Relaxed surfaces of TeRu15Ti16 (Fm-3m)

Miller indices refer to the conventional cell with roughly a = 12.3 Å. A slab's termination, or an adsorbate's site, needn't be the most stable one. Unless it was free, the lattice is the bulk crystal's, which may come from another functional.

A (111) slab (30 Ru, 2 Te and 32 Ti atoms), relaxed in r2SCAN with the first 28 atoms held:
64
Lattice="8.7247 0 0 -4.3624 7.5558 0 0 0 28.9474" pbc="T T F"
Ti 0 5.037 11.702
Ti 2.202 1.271 11.794
Ti 6.523 1.271 11.794
Ti 4.362 5.013 11.794
Ru 0 0 12.693
Ru 4.362 0.016 12.682
Ru 2.195 3.77 12.682
Ru 6.53 3.77 12.682
Ti 0 2.424 13.55
Ti -2.263 6.344 13.55
Ti 2.263 6.344 13.55
Ti 4.362 2.519 13.558
Ru 2.181 1.259 14.474
Ru 6.544 1.259 14.474
Te 0 5.037 14.474
Ru 4.362 5.037 14.474
Ti 0 0 15.39
Ti 4.362 0.094 15.398
Ti 2.263 3.731 15.398
Ti 6.462 3.731 15.398
Ru 0 2.503 16.266
Ru 4.362 2.519 16.255
Ru -2.195 6.304 16.266
Ru 2.195 6.304 16.266
Ti 2.16 1.247 17.154
Ti 6.564 1.247 17.154
Ti 0 5.037 17.245
Ti 4.362 5.061 17.154
Te 2.189 1.264 6.642
Ru -2.144 3.8 7.735
Ti 0.042 2.473 8.289
Ti 4.325 2.497 8.287
Ti -2.199 6.356 8.289
Ti 2.21 6.313 8.374
Ru 6.546 1.218 9.212
Ru 0.044 5.063 9.214
Ru 4.328 5.06 9.212
Ru 2.194 1.267 9.296
Ti 2.185 3.793 9.949
Ti 0.015 7.552 9.949
Ti 6.54 3.776 10.005
Ti 4.358 7.553 9.981
Ru 0.011 2.503 10.915
Ru 4.357 2.515 10.924
Ru -2.189 6.314 10.915
Ru 2.193 6.303 10.912
Ru 0.003 0.001 18.017
Ru 4.361 0.009 18.025
Ru 2.189 3.772 18.025
Ru 6.533 3.772 18.017
Ti -0.005 2.515 18.945
Ti -2.187 6.294 18.945
Ti 4.361 2.518 19.005
Ti 2.178 6.294 19.049
Ru 6.493 1.225 19.709
Ru 2.234 1.29 19.749
Ru 4.308 5.011 19.709
Ru 0.06 5.072 19.75
Ti 4.405 0.055 20.597
Ti 2.25 3.787 20.597
Ti 6.501 3.754 20.608
Ti 4.35 7.549 20.606
Ru -0.041 2.551 21.213
Ru -2.173 6.245 21.213

A (111) slab (30 Ru, 2 Te and 32 Ti atoms), relaxed in r2SCAN with the first 24 atoms held:
64
Lattice="8.7247 0 0 -4.3624 7.5558 0 0 0 28.0316" pbc="T T F"
Ru 0 2.534 11.766
Ru 4.362 2.519 11.777
Ru -2.167 6.289 11.766
Ru 2.167 6.289 11.766
Ti 2.263 1.306 12.634
Ti 6.462 1.306 12.634
Ti 4.362 4.943 12.634
Ti 0 5.037 12.642
Te 0 0 13.558
Ru 4.362 0 13.558
Ru -2.181 3.778 13.558
Ru 2.181 3.778 13.558
Ti 4.362 2.519 14.474
Ti 0 2.613 14.482
Ti -2.099 6.249 14.482
Ti 2.099 6.249 14.482
Ru 0 5.037 15.339
Ru 2.195 1.267 15.35
Ru 6.53 1.267 15.35
Ru 4.362 5.021 15.35
Ti 4.362 0.024 16.238
Ti 2.202 3.766 16.238
Ti 6.523 3.766 16.238
Ti 0 0 16.329
Ti 2.202 1.271 7.493
Ti 6.523 1.271 7.493
Ti 0 5.037 7.493
Ti 4.362 5.014 7.493
Ru 0 0 8.314
Ru 4.362 0.001 8.329
Ru 2.182 3.777 8.329
Ru 6.543 3.777 8.329
Ti 0 2.52 9.001
Ti 4.362 2.519 9.024
Ti -2.18 6.296 9.001
Ti 2.18 6.296 9.001
Ru 2.19 1.265 9.985
Ru 6.535 1.265 9.985
Ru 0 5.037 9.992
Ru 4.362 5.027 9.985
Ti 0 0 10.742
Ti -2.169 3.785 10.84
Ti 2.169 3.785 10.84
Ti 0 7.542 10.84
Ru 0 2.523 17.104
Ru 4.362 2.519 17.107
Ru -2.177 6.294 17.104
Ru 2.177 6.294 17.104
Ti 2.18 1.258 18.042
Ti 6.545 1.258 18.042
Ti 0 5.037 18.042
Ti 4.362 5.039 18.042
Ru 0 0 18.839
Ru -2.165 3.787 18.81
Ru 2.165 3.787 18.81
Ru 0 7.537 18.81
Ti 0 2.528 19.737
Ti 4.362 2.519 19.73
Ti -2.173 6.292 19.737
Ti 2.173 6.292 19.737
Ru 2.17 1.253 20.369
Ru 6.554 1.253 20.369
Ru 4.362 5.05 20.369
Te 0 5.037 21.072

A (110) slab (45 Ru, 3 Te and 48 Ti atoms), relaxed in r2SCAN with the first 32 atoms held:
96
Lattice="8.7247 0 0 0 12.3386 0 0 0 25.6876" pbc="T T F"
Ti 4.362 4.569 11.712
Ti 4.362 7.769 11.712
Ru 2.195 0 11.808
Ru 6.53 0 11.808
Ti 4.362 1.528 11.815
Ru 2.181 3.085 11.794
Ru 6.544 3.085 11.794
Ti 0 4.642 11.773
Ru 2.167 6.169 11.78
Ru 6.557 6.169 11.78
Ti 0 7.697 11.773
Ru 2.181 9.254 11.794
Ru 6.544 9.254 11.794
Ti 4.362 10.811 11.815
Ti 0 1.6 11.876
Ti 0 10.739 11.876
Ru 0 0 13.975
Ru 4.362 0 13.975
Ti 2.202 1.528 13.975
Ti 6.523 1.528 13.975
Ru 0 3.085 13.975
Ru 4.362 3.065 13.975
Ti 2.099 4.569 13.975
Ti 6.625 4.569 13.975
Ru 0 6.169 13.975
Te 4.362 6.169 13.975
Ti 2.099 7.769 13.975
Ti 6.625 7.769 13.975
Ru 0 9.254 13.975
Ru 4.362 9.273 13.975
Ti 2.202 10.811 13.975
Ti 6.523 10.811 13.975
Ti 0 1.656 7.305
Ti 0 10.682 7.305
Ti 4.362 1.521 7.381
Ti 0 4.642 7.4
Ti 4.362 4.632 7.406
Ti 0 7.696 7.4
Ti 4.362 7.706 7.406
Ti 4.362 10.817 7.381
Ru 2.194 0 7.649
Ru 6.531 0 7.649
Ru 2.167 3.102 7.589
Ru 6.558 3.102 7.589
Ru 2.189 6.169 7.591
Ru 6.536 6.169 7.591
Ru 2.167 9.237 7.589
Ru 6.558 9.237 7.589
Te 0 0 9.55
Ru 4.362 0 9.647
Ti 2.263 1.61 9.584
Ti 6.462 1.61 9.584
Ru 0 3.107 9.631
Ru 4.362 3.087 9.621
Ti 2.172 4.643 9.559
Ti 6.553 4.643 9.559
Ru 0 6.169 9.635
Ru 4.362 6.169 9.616
Ti 2.172 7.696 9.559
Ti 6.553 7.696 9.559
Ru 0 9.232 9.631
Ru 4.362 9.252 9.621
Ti 2.263 10.729 9.584
Ti 6.462 10.729 9.584
Ru 2.166 0 16.121
Ru 6.558 0 16.121
Ru 2.17 3.073 16.142
Ru 6.555 3.073 16.142
Ru 2.195 6.169 16.138
Ru 6.53 6.169 16.138
Ru 2.17 9.265 16.142
Ru 6.555 9.265 16.142
Ti 0 1.515 16.194
Ti 4.362 1.532 16.175
Ti 0 4.627 16.203
Ti 0 7.712 16.203
Ti 0 10.823 16.194
Ti 4.362 10.807 16.175
Ti 4.362 4.556 16.282
Ti 4.362 7.783 16.282
Ru 4.362 0 18.13
Ru 0 6.169 18.142
Ru 0 3.03 18.191
Ru 4.362 3.069 18.172
Ru 4.362 6.169 18.184
Ru 0 9.309 18.191
Ru 4.362 9.27 18.172
Ti 2.179 1.515 18.294
Ti 6.546 1.515 18.294
Ti 2.179 10.824 18.294
Ti 6.546 10.824 18.294
Ti 2.157 4.614 18.353
Ti 6.568 4.614 18.353
Ti 2.157 7.725 18.353
Ti 6.568 7.725 18.353
Te 0 0 19.556

A (311) slab (45 Ru, 3 Te and 48 Ti atoms), relaxed in r2SCAN with the first 36 atoms held:
96
Lattice="8.7247 0 0 -4.3624 14.4683 0 0 0 26.6862" pbc="T T F"
Ru 4.362 3.946 11.448
Ru -2.195 11.168 11.442
Ru 2.195 11.168 11.442
Ru 0 3.938 11.466
Ti 0 1.328 11.935
Ti 4.362 1.414 11.896
Ti -2.202 8.556 11.9
Ti 2.202 8.556 11.9
Ru 2.181 5.919 12.378
Ru 6.544 5.919 12.378
Te 0 13.153 12.378
Ru 4.362 13.153 12.378
Ti 4.362 10.51 12.821
Ti 2.16 3.282 12.857
Ti 6.564 3.282 12.857
Ti 0 10.424 12.861
Ru 2.167 0.67 13.314
Ru 6.557 0.67 13.314
Ru 0 7.892 13.308
Ru 4.362 7.9 13.291
Ti 4.362 5.212 13.686
Ti 0 5.236 13.778
Ti -2.263 12.471 13.826
Ti 2.263 12.471 13.826
Ru 0 2.631 14.238
Ru 4.362 2.631 14.238
Ru -2.181 9.865 14.238
Ru 2.181 9.865 14.238
Ti 0 0.025 14.699
Ti -2.099 7.259 14.651
Ti 2.099 7.259 14.651
Ti 4.362 0.049 14.79
Ru 2.167 4.591 15.163
Ru 6.557 4.591 15.163
Ru 0 11.829 15.186
Ru 4.362 11.838 15.168
Ti 4.362 13.099 7.468
Ru 4.362 10.487 8.052
Ti 2.279 0.565 8.308
Ti 6.445 0.565 8.308
Te 0 5.838 8.264
Ti 4.362 8.031 8.326
Ru -2.292 12.63 8.776
Ru 2.292 12.63 8.776
Ru 4.362 5.265 8.929
Ti -2.095 9.905 9.08
Ti 2.095 9.905 9.08
Ti 0 2.796 9.244
Ti 4.362 2.773 9.196
Ru 0 0.122 9.538
Ru 4.362 0.122 9.6
Ru 2.229 7.383 9.644
Ru 6.496 7.383 9.644
Ti 0 11.848 9.796
Ti 2.177 4.691 10.006
Ti 6.548 4.691 10.006
Ti 4.362 11.805 10.079
Ru 2.163 2.038 10.473
Ru 6.562 2.038 10.473
Ru 0 9.295 10.549
Ru 4.362 9.22 10.553
Ti -2.284 13.842 10.944
Ti 2.284 13.842 10.944
Ti 0 6.639 10.994
Ti 4.362 6.588 10.962
Ti 4.362 9.105 15.625
Ti 0 9.261 15.635
Ti 2.165 1.983 15.651
Ti 6.56 1.983 15.651
Ru 0 6.588 16.017
Ru -2.196 13.817 16.061
Ru 2.196 13.817 16.061
Ti 0 3.949 16.507
Ti 4.362 3.875 16.541
Ti -2.203 11.143 16.64
Ti 2.203 11.143 16.64
Ru -2.136 8.45 16.939
Ru 2.136 8.45 16.939
Ru 0 1.253 17.039
Ru 4.362 1.259 16.986
Ti 2.185 5.862 17.459
Ti 6.54 5.862 17.459
Ti 0 13.101 17.559
Ti 4.362 13.101 17.59
Ru 4.362 10.393 17.684
Ru 0 10.462 17.728
Ru 2.1 3.184 17.824
Ru 6.625 3.184 17.824
Ti 0 7.869 18.249
Ti 2.253 0.601 18.33
Ti 6.471 0.601 18.33
Te 4.362 7.711 18.355
Ru 0 5.361 18.521
Ru -2.157 12.623 18.625
Ru 2.157 12.623 18.625
Ti 0 2.675 19.077

A (331) slab (60 Ru, 4 Te and 64 Ti atoms), relaxed in r2SCAN with the first 56 atoms held:
128
Lattice="8.7247 0 0 4.3624 19.0151 0 0 0 27.0607" pbc="T T F"
Ti 2.202 2.488 11.246
Ti 6.523 2.488 11.246
Ti 8.725 11.935 11.176
Ti 4.362 12.019 11.219
Ru 4.362 1.001 11.596
Ru 8.725 1.001 11.596
Ru 6.544 10.508 11.596
Ru 10.906 10.508 11.596
Ti 6.564 18.529 11.946
Ti 10.885 18.529 11.946
Ti 8.725 8.998 11.973
Ti 4.362 9.082 12.016
Ru 2.167 7.509 12.317
Ru 6.557 7.509 12.317
Ru 4.362 17.014 12.304
Ru 8.725 17.032 12.299
Ti 6.462 15.569 12.644
Ti 10.988 15.569 12.644
Ti 8.725 6.024 12.674
Ti 4.362 5.967 12.75
Ru 2.181 4.504 13.011
Ru 6.544 4.504 13.011
Ru 4.362 14.011 13.011
Te 8.725 14.011 13.011
Ti 4.362 2.983 13.348
Ti 8.725 3.04 13.272
Ti 6.462 12.454 13.378
Ti 10.988 12.454 13.378
Ru 2.195 1.498 13.706
Ru 6.53 1.498 13.706
Ru 4.362 11.009 13.719
Ru 8.725 10.99 13.723
Ti 4.362 0.01 14.049
Ti 4.362 18.94 14.007
Ti 6.564 9.493 14.076
Ti 10.885 9.493 14.076
Ru 4.362 8.006 14.427
Ru 8.725 8.006 14.427
Ru 6.544 17.514 14.427
Ru 10.906 17.514 14.427
Ti 2.16 6.519 14.777
Ti 6.564 6.519 14.777
Ti 4.362 16.003 14.804
Ti 8.725 16.088 14.847
Ru 4.362 5.004 15.134
Ru 8.725 5.023 15.13
Ru 6.53 14.515 15.148
Ru 10.92 14.515 15.148
Ti 2.263 3.559 15.475
Ti 6.462 3.559 15.475
Ti 4.362 13.029 15.505
Ti 8.725 12.973 15.581
Ru 4.362 2.002 15.842
Te 8.725 2.002 15.842
Ru 6.544 11.509 15.842
Ru 10.906 11.509 15.842
Te 4.362 17.515 6.041
Ru 8.725 19 7.687
Ti 6.525 17.554 7.797
Ti 10.925 17.554 7.797
Ru 4.362 15.989 8.217
Ru 8.725 16.018 8.241
Ti 6.51 14.489 8.418
Ti 10.939 14.489 8.418
Te 4.362 7.235 8.83
Ru 8.725 13.027 8.933
Ru 4.362 13.019 8.993
Ru 2.143 3.324 9.067
Ru 6.582 3.324 9.067
Ti 6.52 11.482 9.119
Ti 10.93 11.482 9.119
Ti 8.725 1.948 9.21
Ti 4.362 1.993 9.215
Ru 2.15 0.414 9.547
Ru 6.575 0.414 9.547
Ru 4.362 9.96 9.615
Ru 8.725 10.049 9.65
Ti 4.362 18.009 9.783
Ti 8.725 18.014 9.818
Ti 2.101 8.498 9.907
Ti 6.624 8.498 9.907
Ru 6.521 16.49 10.201
Ru 10.928 16.49 10.201
Ru 8.725 6.998 10.384
Ti 8.725 15.045 10.405
Ti 2.297 5.535 10.55
Ti 6.428 5.535 10.55
Ti 4.362 14.969 10.555
Ru 6.562 13.508 10.924
Ru 10.888 13.508 10.924
Ru 4.362 4.003 11.009
Ru 8.725 4.04 10.956
Ti 2.266 0.457 16.237
Ti 6.459 0.457 16.237
Ti 4.362 9.975 16.246
Ti 8.725 9.969 16.279
Ru 2.181 8.575 16.485
Ru 6.544 8.575 16.485
Ru 4.362 18.02 16.518
Ru 8.725 18.031 16.536
Ti 4.362 7.06 16.919
Ti 6.532 16.521 16.947
Ti 10.917 16.521 16.947
Ti 8.725 7.081 16.956
Ru 2.173 5.54 17.073
Ru 6.552 5.54 17.073
Ru 4.362 15.041 17.232
Ru 8.725 15.055 17.246
Ti 4.362 4.046 17.639
Ti 8.725 4.178 17.646
Ru 2.185 2.488 17.744
Ru 6.54 2.488 17.744
Ti 6.543 13.494 17.67
Ti 10.906 13.494 17.67
Ru 4.362 12.069 17.821
Ru 8.725 12.06 17.836
Ti 6.528 10.561 18.151
Ti 10.922 10.561 18.151
Ti 8.725 0.968 18.444
Ti 4.362 1.078 18.352
Ru 6.526 18.494 18.517
Ru 10.923 18.494 18.517
Ti 4.362 17.06 19.034
Ti 8.725 17.084 19.026
Ru 6.547 15.473 19.181
Ru 10.903 15.473 19.181
Ti 4.362 14.047 19.525
Ti 8.725 14.082 19.533

A (210) slab (60 Ru, 4 Te and 64 Ti atoms), relaxed in r2SCAN with the first 48 atoms held:
128
Lattice="12.3386 0 0 -6.1693 13.795 0 0 0 26.3308" pbc="T T F"
Ti -1.6 7.561 11.333
Ti 1.6 7.561 11.333
Ti 4.569 0.612 11.437
Ti 7.769 0.612 11.437
Ti 1.528 0.709 11.404
Ti 10.811 0.709 11.404
Ti 4.642 7.594 11.431
Ti 7.697 7.594 11.431
Ru 0 5.501 12.092
Ru 3.085 5.518 12.101
Ru 6.169 5.535 12.109
Ru 9.254 5.518 12.101
Ru -3.085 12.416 12.101
Ru 0 12.416 12.101
Ru 3.085 12.416 12.101
Ru 6.169 12.416 12.101
Ti -1.528 3.442 12.771
Ti 1.528 3.442 12.771
Ti 4.642 10.327 12.797
Ti 7.697 10.327 12.797
Ti -1.6 10.424 12.765
Ti 1.6 10.424 12.765
Ti 4.569 3.475 12.868
Ti 7.769 3.475 12.868
Ru 0 1.388 13.463
Ru 3.085 1.38 13.48
Ru 6.169 1.371 13.498
Ru 9.254 1.38 13.48
Ru -3.104 8.277 13.48
Te 0 8.277 13.48
Ru 3.104 8.277 13.48
Ru 6.169 8.277 13.48
Ti -4.569 13.079 14.092
Ti 4.569 13.079 14.092
Ti -1.6 6.13 14.196
Ti 1.6 6.13 14.196
Ti 4.642 6.227 14.163
Ti 7.697 6.227 14.163
Ti -1.528 13.112 14.19
Ti 1.528 13.112 14.19
Ru 0 4.139 14.86
Ru 3.085 4.139 14.86
Ru 6.169 4.139 14.86
Ru 9.254 4.139 14.86
Ru -3.085 11.036 14.86
Ru 3.085 11.036 14.86
Ru 6.169 11.019 14.851
Ru 0 11.053 14.868
Ti -1.553 6.152 7.486
Ti 1.553 6.152 7.486
Te 6.169 11.571 7.562
Ru 0 4.331 8.07
Ru 2.982 3.989 8.22
Ru 9.357 3.989 8.22
Ru 0 10.95 8.242
Ru -3.154 11.008 8.227
Ru 3.154 11.008 8.227
Ti 4.428 1.941 8.598
Ti 7.911 1.941 8.598
Ti 1.51 2.047 8.599
Ti 10.829 2.047 8.599
Ti -1.545 9.086 8.65
Ti 1.545 9.086 8.65
Ti 4.631 9.015 8.714
Ti 7.708 9.015 8.714
Ru 0 6.936 9.313
Ru 0 0.088 9.408
Ru 3.061 0.141 9.437
Ru 9.278 0.141 9.437
Ru -3.036 6.993 9.355
Ru 3.036 6.993 9.355
Ru 6.169 0.172 9.491
Ru 6.169 7.055 9.488
Ti 4.568 4.993 9.861
Ti 7.771 4.993 9.861
Ti -1.534 11.805 9.948
Ti 1.534 11.805 9.948
Ti -1.552 4.792 10.034
Ti 1.552 4.792 10.034
Ti -4.629 11.753 10.015
Ti 4.629 11.753 10.015
Te 6.169 2.829 10.61
Ru 0 2.761 10.713
Ru 3.071 2.763 10.778
Ru 9.267 2.763 10.778
Ru -3.103 9.672 10.758
Ru 0 9.652 10.759
Ru 3.103 9.672 10.758
Ru 6.169 9.705 10.771
Ti 4.651 8.975 15.535
Ti 7.688 8.975 15.535
Ti 1.522 1.968 15.603
Ti 10.816 1.968 15.603
Ti 4.612 2.052 15.553
Ti 7.727 2.052 15.553
Ti -1.634 9 15.612
Ti 1.634 9 15.612
Ru -2.998 13.715 16.183
Ru 2.998 13.715 16.183
Ru 0 13.756 16.187
Ru 6.169 6.848 16.274
Ru 0 6.881 16.265
Ru 3.098 6.854 16.272
Ru 9.241 6.854 16.272
Ti -4.632 11.753 16.881
Ti 4.632 11.753 16.881
Ti 4.627 4.726 16.97
Ti 7.711 4.726 16.97
Ti -1.529 4.784 16.971
Ti 1.529 4.784 16.971
Ti -1.563 11.682 17.002
Ti 1.563 11.682 17.002
Ru 3.097 2.807 17.363
Ru 9.242 2.807 17.363
Ru 0 2.898 17.373
Ru 6.169 9.566 17.448
Ru 6.169 2.593 17.452
Ru -3.102 9.571 17.486
Ru 3.102 9.571 17.486
Ru 0 9.535 17.567
Te 0 0.226 17.731
Ti 4.632 7.726 18.148
Ti 7.706 7.726 18.148
Ti 4.688 0.637 18.184
Ti 7.651 0.637 18.184
Ti -1.534 7.777 18.21
Ti 1.534 7.777 18.21
Ru 0 12.523 18.69

A (100) slab (60 Ru, 4 Te and 64 Ti atoms), relaxed in r2SCAN:
128
Lattice="12.3386 0 0 0 12.3386 0 0 0 27.0386" pbc="T T F"
Te 12.26 0 6.684
Ru 3.071 0 7.617
Ru 9.291 0 7.605
Ru 12.311 3.053 7.633
Ru 12.311 9.286 7.633
Ru 6.222 0 7.651
Ru 3.112 3.121 7.661
Ru 3.112 9.218 7.661
Ti 4.628 1.538 8.815
Ti 10.82 1.503 8.847
Ti 1.53 4.571 8.828
Ti 1.53 7.767 8.828
Ti 4.628 10.8 8.815
Ti 10.82 10.836 8.847
Ti 1.51 1.49 8.853
Ti 7.727 1.487 8.872
Ti 10.901 4.548 8.888
Ti 4.527 4.565 8.889
Ti 4.527 7.774 8.889
Ti 10.901 7.791 8.888
Ti 1.51 10.849 8.853
Ti 7.727 10.852 8.872
Ti 7.711 4.626 9.062
Ti 7.711 7.713 9.062
Ru 6.18 3.111 10.395
Ru 9.263 3.091 10.398
Ru 3.097 6.169 10.393
Ru 6.169 6.169 10.362
Ru 9.245 6.169 10.366
Ru 12.318 6.169 10.389
Ru 6.18 9.227 10.395
Ru 9.263 9.248 10.398
Ru 3.085 0 10.472
Ru 6.181 0 10.463
Ru 9.256 0 10.459
Ru 12.318 0 10.494
Ru 0.002 3.081 10.466
Ru 3.071 3.079 10.464
Ru 0.002 9.257 10.466
Ru 3.071 9.26 10.464
Ti 4.569 1.608 11.908
Ti 7.781 1.61 11.918
Ti 1.609 4.563 11.913
Ti 10.726 4.572 11.914
Ti 1.609 7.775 11.913
Ti 10.726 7.766 11.914
Ti 4.569 10.73 11.908
Ti 7.781 10.729 11.918
Ti 1.531 1.524 11.994
Ti 10.805 1.538 11.99
Ti 4.646 4.649 11.959
Ti 7.695 4.649 11.978
Ti 4.646 7.69 11.959
Ti 7.695 7.689 11.978
Ti 1.531 10.814 11.994
Ti 10.805 10.801 11.99
Ru 3.076 0 13.532
Te 6.177 0 13.52
Ru 9.26 0 13.525
Ru 12.334 0 13.545
Ru -0.001 3.078 13.534
Ru 3.086 3.087 13.52
Ru 6.168 3.091 13.505
Ru 9.256 3.082 13.519
Te 0.008 6.169 13.518
Ru 3.09 6.169 13.513
Ru 6.165 6.169 13.494
Ru 9.245 6.169 13.507
Ru 6.168 9.247 13.505
Ru -0.001 9.261 13.534
Ru 3.086 9.252 13.52
Ru 9.256 9.256 13.519
Ti 4.636 4.631 15.049
Ti 7.7 4.645 15.044
Ti 4.636 7.707 15.049
Ti 7.7 7.694 15.044
Ti 1.525 1.52 15.061
Ti 10.815 1.521 15.079
Ti 4.557 1.597 15.124
Ti 7.778 1.606 15.126
Ti 1.612 4.56 15.121
Ti 10.739 4.561 15.131
Ti 1.612 7.779 15.121
Ti 10.739 7.778 15.131
Ti 4.557 10.742 15.124
Ti 7.778 10.733 15.126
Ti 1.525 10.819 15.061
Ti 10.815 10.818 15.079
Ru 6.149 6.169 16.545
Ru 6.149 0 16.649
Ru 9.266 0 16.646
Ru 0.011 3.058 16.644
Ru 3.094 3.079 16.641
Ru 6.172 3.088 16.572
Ru 9.24 3.091 16.575
Ru 0.011 6.169 16.575
Ru 3.086 6.169 16.58
Ru 9.255 6.169 16.567
Ru 9.24 9.248 16.575
Ru 0.011 9.281 16.644
Ru 3.094 9.26 16.641
Ru 6.172 9.251 16.572
Ru -0.001 0 16.677
Ru 3.076 0 16.672
Ti 1.542 1.543 17.976
Ti 1.542 10.795 17.976
Ti 10.696 1.605 18.149
Ti 10.696 10.734 18.149
Ti 4.732 1.622 18.151
Ti 7.7 1.598 18.21
Ti 10.797 4.631 18.224
Ti 1.558 4.683 18.166
Ti 4.651 4.666 18.191
Ti 7.68 4.679 18.186
Ti 1.558 7.656 18.166
Ti 4.651 7.672 18.191
Ti 7.68 7.659 18.186
Ti 10.797 7.708 18.224
Ti 4.732 10.717 18.151
Ti 7.7 10.741 18.21
Ru 9.281 3.048 19.377
Ru 6.141 3.116 19.406
Ru 0.052 6.169 19.387
Ru 3.122 6.169 19.433
Ru 9.24 6.169 19.422
Ru 6.141 9.222 19.406
Ru 9.281 9.29 19.377
Te 6.091 6.169 20.355
